Relaxed structures: I-42m Cu2CdGeTe4(001) on I41/amd Mg2NF(001)

1 cell of Cu2CdGeTe4(001) on 2 of Mg2NF(001), with [100] along [110]; the film is strained by −4.5% and −4.5% in the plane and +5.9% along its normal. The learned potential PET-MAD placed the film on the substrate, for up to three pairs of terminations. DFT then relaxed up to 6 Å on each side of the interface, with the rest of the substrate held and the rest of the film rigid, and the same atoms of each slab alone.

The interface (4 Cd, 8 Cu, 16 F, 4 Ge, 32 Mg, 16 N and 16 Te atoms), relaxed in r2SCAN+rVV10:
96
Lattice="4.1561 4.1561 0 -4.1561 4.1561 0 0 0 57.6" pbc="T T F"
F -0.002 2.078 7.112
Mg 2.074 2.078 7.05
F -0.002 6.234 7.112
Mg 2.074 6.234 7.05
N -2.082 4.156 7.381
N 2.074 4.156 7.381
Mg -0.003 4.154 7.639
Mg 4.153 4.154 7.639
Mg -2.08 4.155 9.478
Mg 2.076 4.155 9.478
F 2.077 2.076 9.91
N -0.002 4.156 9.854
N 4.155 4.156 9.854
F 2.077 6.233 9.91
Mg -0.002 2.077 10.243
Mg -0.002 6.234 10.243
Mg 0 0 11.985
Mg 0 4.156 11.985
N 0 2.078 12.354
F -2.078 4.156 12.354
F 2.078 4.156 12.354
N 0 6.234 12.354
Mg -2.078 2.078 12.722
Mg 2.078 2.078 12.722
Mg 0 2.078 14.482
Mg 0 6.234 14.482
F 0 0 14.85
N -2.078 2.078 14.85
N 2.078 2.078 14.85
F 0 4.156 14.85
Mg -2.078 4.156 15.219
Mg 2.078 4.156 15.219
Mg -2.078 2.078 16.978
Mg 2.078 2.078 16.978
F 0 2.078 17.347
N -2.078 4.156 17.347
N 2.078 4.156 17.347
F 0 6.234 17.347
Mg 0 0 17.716
Mg 0 4.156 17.716
Mg -2.078 4.156 19.475
Mg 2.078 4.156 19.475
N 0 0 19.843
F -2.078 2.078 19.843
F 2.078 2.078 19.843
N 0 4.156 19.843
Mg 0 2.078 20.212
Mg 0 6.234 20.212
Mg 0.001 0.001 21.967
Mg 0.001 4.157 21.977
N 0.018 2.074 22.341
F -2.074 4.16 22.329
F 2.076 4.154 22.331
N -0.016 6.239 22.341
Mg -2.077 2.079 22.673
Mg 2.079 2.078 22.695
Mg -0.024 2.069 24.498
Mg 0.026 6.247 24.498
N -2.077 2.08 24.747
F 0.002 4.158 24.803
F 0.001 0.002 24.89
N 2.079 2.08 24.863
Mg -2.056 4.085 25.162
Mg 2.059 4.231 25.161
Cu -2.067 6.236 26.824
Te -1.929 4.041 28.147
Te 1.977 4.279 28.145
Cd -4.133 4.167 29.814
Ge 0.025 4.165 29.852
Te 0.023 2.183 31.55
Te 0.022 6.149 31.549
Cu -2.058 2.09 32.976
Cu -2.056 6.241 32.974
Te -2.155 4.167 34.421
Te 2.213 4.165 34.415
Ge -4.129 4.163 36.136
Cd 0.031 4.163 36.136
Te 0.022 1.979 37.853
Te 0.022 6.345 37.855
Cu -2.056 2.085 39.297
Cu -2.058 6.246 39.299
Te -1.943 4.165 40.738
Te 2.001 4.167 40.743
Cd -4.125 4.163 42.459
Ge 0.027 4.163 42.459
Te 0.022 2.189 44.177
Te 0.022 6.136 44.176
Cu -2.058 2.09 45.622
Cu -2.056 6.241 45.62
Te -2.119 4.152 47.06
Te 2.172 4.179 47.054
Ge -4.131 4.157 48.72
Cd 0.028 4.16 48.881
Te 0.34 1.887 50.489
Te -0.268 6.429 50.495
Cu -2.042 2.086 50.563

The strained slab of I-42m Cu2CdGeTe4(001) alone (4 Cd, 8 Cu, 4 Ge and 16 Te atoms), relaxed in r2SCAN+rVV10:
32
Lattice="4.1561 4.1561 0 -4.1561 4.1561 0 0 0 35.84" pbc="T T F"
Cu -2.049 6.251 6.648
Te -1.867 3.876 6.726
Te 1.925 4.469 6.725
Cd -4.128 4.169 8.363
Ge 0.029 4.169 8.507
Te 0.039 2.16 10.172
Te 0.011 6.177 10.171
Cu -2.054 2.091 11.602
Cu -2.053 6.242 11.601
Te -2.152 4.167 13.047
Te 2.216 4.165 13.041
Ge -4.126 4.164 14.763
Cd 0.034 4.163 14.762
Te 0.025 1.98 16.48
Te 0.025 6.346 16.481
Cu -2.053 2.086 17.924
Cu -2.054 6.247 17.925
Te -1.94 4.165 19.364
Te 2.004 4.167 19.37
Cd -4.122 4.163 21.085
Ge 0.03 4.164 21.085
Te 0.025 2.19 22.804
Te 0.025 6.136 22.802
Cu -2.054 2.091 24.248
Cu -2.053 6.242 24.246
Te -2.116 4.153 25.686
Te 2.175 4.18 25.681
Ge -4.128 4.158 27.347
Cd 0.031 4.161 27.507
Te 0.343 1.887 29.115
Te -0.265 6.43 29.122
Cu -2.039 2.087 29.189
